Relaxed structures: I-42d CuInSe2(101) on P42/mnm TiO2(110)

1 cell of CuInSe2(101) on 2 of TiO2(110), with [010] along [001]; the film is strained by +2.2% and +0.0% in the plane and −1.2% along its normal. The learned potential PET-MAD placed the film on the substrate, for up to three pairs of terminations. DFT then relaxed up to 6 Å on each side of the interface, with the rest of the substrate held and the rest of the film rigid, and the same atoms of each slab alone.

The strained slab of I-42d CuInSe2(101) alone (10 Cu, 10 In and 20 Se atoms), relaxed in r2SCAN+rVV10:
40
Lattice="-5.9148 0 0 -2.9574 -6.4877 0 0 0 38.4" pbc="T T F"
Se -8.442 -5.824 6.853
Se -2.825 -1.783 8.034
In -7.465 -3.973 8.223
In -4.094 -6.458 8.775
Se -5.42 -4.343 9.715
Cu -3.957 -2.396 10.062
Se -5.404 -0.558 10.756
Cu -7.048 -5.102 11.352
Se -2.583 -3.221 11.884
In -1.121 -1.21 12.68
Se -5.714 -5.747 13.309
In -4.079 -3.801 13.95
Se -5.544 -1.779 14.752
Cu -7.035 -6.394 15.232
Se -2.429 -4.456 15.871
Cu -7.036 -2.517 16.508
Se -2.589 -0.644 16.99
In -4.079 -5.117 17.797
Se -5.714 -3.167 18.427
In -4.079 -1.22 19.067
Se -8.501 -5.686 19.869
Cu -7.035 -3.813 20.349
Se -2.429 -1.875 20.989
Cu -4.079 -6.424 21.625
Se -5.546 -4.552 22.107
In -4.079 -2.537 22.914
Se -5.714 -0.586 23.544
In -7.037 -5.128 24.184
Se -2.586 -3.106 24.986
Cu -1.121 -1.233 25.466
Se -5.387 -5.783 26.106
Cu -4.079 -3.843 26.743
Se -5.551 -1.991 27.214
In -4.054 -0.022 28.032
Se -2.671 -4.484 28.603
In -6.926 -2.572 29.394
Se -2.447 -0.44 30.05
Cu -4.365 -4.555 30.196
Cu -4.065 -1.874 30.783
Se -5.694 -3.238 31.547

The interface (10 Cu, 10 In, 48 O, 20 Se and 24 Ti atoms), relaxed in r2SCAN+rVV10:
112
Lattice="-5.9148 0 0 -2.9574 -6.4877 0 0 0 57.6" pbc="T T F"
O -5.905 -0.003 6.542
O -2.947 -0.003 6.542
Ti -7.375 -6.484 7.603
Ti -4.418 -6.484 7.603
O -7.389 -4.462 7.669
O -4.431 -4.462 7.669
O -4.43 -2.027 7.675
O -1.473 -2.027 7.675
Ti -5.911 -3.243 7.997
Ti -2.954 -3.243 7.997
O -5.915 -6.485 9.08
O -2.957 -6.485 9.08
O -5.915 -3.245 9.794
O -2.957 -3.245 9.794
Ti -5.903 -0.001 10.932
Ti -2.946 -0.001 10.932
O -7.394 -5.19 11.041
O -4.436 -5.19 11.041
O -4.437 -1.301 11.041
O -1.48 -1.301 11.041
Ti -4.437 -3.245 11.152
Ti -1.479 -3.245 11.152
O -5.915 -3.244 12.328
O -2.957 -3.244 12.328
O -2.957 0 13.032
O 0 0 13.032
O -7.394 -4.514 14.302
O -4.436 -4.514 14.302
Ti -5.915 -3.244 14.302
Ti -2.957 -3.244 14.302
O -4.436 -1.974 14.302
O -1.479 -1.974 14.302
Ti -4.436 0 14.302
Ti -1.479 0 14.302
O -2.957 0 15.572
O 0 0 15.572
O -5.915 -3.244 16.276
O -2.957 -3.244 16.276
O -7.394 -5.218 17.546
O -4.436 -5.218 17.546
Ti -4.436 -3.244 17.546
Ti -1.479 -3.244 17.546
O -4.436 -1.27 17.546
O -1.479 -1.27 17.546
Ti -2.957 0 17.546
Ti 0 0 17.546
O -5.915 -3.244 18.816
O -2.957 -3.244 18.816
O -2.957 0 19.52
O 0 0 19.52
Ti -4.422 -0.074 20.721
Ti -1.489 -0.061 20.723
O -7.403 -4.52 20.795
O -4.432 -4.529 20.798
O -4.442 -1.955 20.784
O -1.478 -1.949 20.793
Ti -5.923 -3.296 20.866
Ti -2.961 -3.289 20.859
O -8.853 -6.484 22.046
O -5.929 -6.479 22.068
O -5.921 -3.249 22.753
O -2.974 -3.194 22.762
Ti -2.973 -6.474 23.844
Ti -5.923 -6.479 23.947
O -4.414 -5.213 24.007
O -1.477 -1.236 24.019
Ti -4.473 -3.237 24.143
O -7.402 -5.244 24.166
Ti -1.53 -3.244 24.167
O -4.437 -1.211 24.182
O -2.991 -3.325 25.335
O -5.956 -3.133 25.297
Se -4.773 -6.317 26.675
Cu -6.309 -1.66 26.657
Cu -3.446 -4.326 27.072
Se -4.628 -2.429 28.081
In -3.276 -0.296 28.739
Se -7.958 -4.843 29.089
In -6.352 -2.945 29.948
Se -1.79 -0.875 30.796
Cu -3.242 -5.472 31.112
Se -4.641 -3.611 31.825
Cu -3.333 -1.671 32.462
Se -7.758 -6.287 32.943
In -6.29 -4.272 33.75
Se -2.01 -2.321 34.38
In -0.376 -0.375 35.02
Se -4.798 -4.841 35.822
Cu -3.332 -2.968 36.302
Se -4.641 -1.03 36.942
Cu -6.29 -5.579 37.579
Se -1.843 -3.706 38.06
In -6.29 -1.692 38.867
Se -4.968 -6.229 39.497
In -3.333 -4.282 40.137
Se -4.798 -2.261 40.939
Cu -3.332 -0.388 41.419
Se -7.598 -4.938 42.059
Cu -6.29 -2.998 42.696
Se -1.843 -1.126 43.177
In -3.333 -5.599 43.984
Se -4.968 -3.648 44.614
In -3.333 -1.702 45.254
Se -7.75 -6.177 46.048
Cu -6.297 -4.298 46.572
Se -1.698 -2.353 47.173
Cu -0.25 -0.514 47.873
Se -4.673 -5.054 48.218
In -3.351 -2.934 49.158
In -6.718 -5.422 49.71
Se -5.036 -1.123 49.903
Se -1.788 -3.573 51.078

The strained slab of I-42d CuInSe2(101) alone (10 Cu, 10 In and 20 Se atoms), relaxed in r2SCAN+rVV10:
40
Lattice="-5.9148 0 0 -2.9574 -6.4877 0 0 0 38.4" pbc="T T F"
Se -4.945 -6.127 6.857
Cu -6.275 -1.017 7.579
Cu -3.623 -4.818 8.218
Se -4.674 -2.451 8.339
In -3.219 -0.333 9.007
Se -7.843 -4.912 9.792
In -6.272 -2.88 10.38
Se -1.856 -0.904 11.187
Cu -3.336 -5.541 11.658
Se -4.643 -3.607 12.297
Cu -3.335 -1.668 12.934
Se -7.76 -6.283 13.415
In -6.293 -4.269 14.223
Se -2.013 -2.318 14.852
In -0.378 -0.371 15.493
Se -4.8 -4.838 16.295
Cu -3.334 -2.965 16.775
Se -4.643 -1.027 17.415
Cu -6.293 -5.575 18.052
Se -1.845 -3.703 18.533
In -6.293 -1.688 19.34
Se -4.97 -6.225 19.97
In -3.336 -4.279 20.61
Se -4.8 -2.257 21.412
Cu -3.334 -0.384 21.892
Se -7.6 -4.934 22.532
Cu -6.293 -2.995 23.169
Se -1.845 -1.122 23.65
In -3.335 -5.596 24.457
Se -4.97 -3.645 25.087
In -3.336 -1.698 25.727
Se -7.753 -6.173 26.521
Cu -6.299 -4.295 27.045
Se -1.7 -2.349 27.646
Cu -0.252 -0.51 28.346
Se -4.675 -5.051 28.691
In -3.354 -2.931 29.63
In -6.721 -5.419 30.183
Se -5.039 -1.119 30.375
Se -1.79 -3.57 31.55
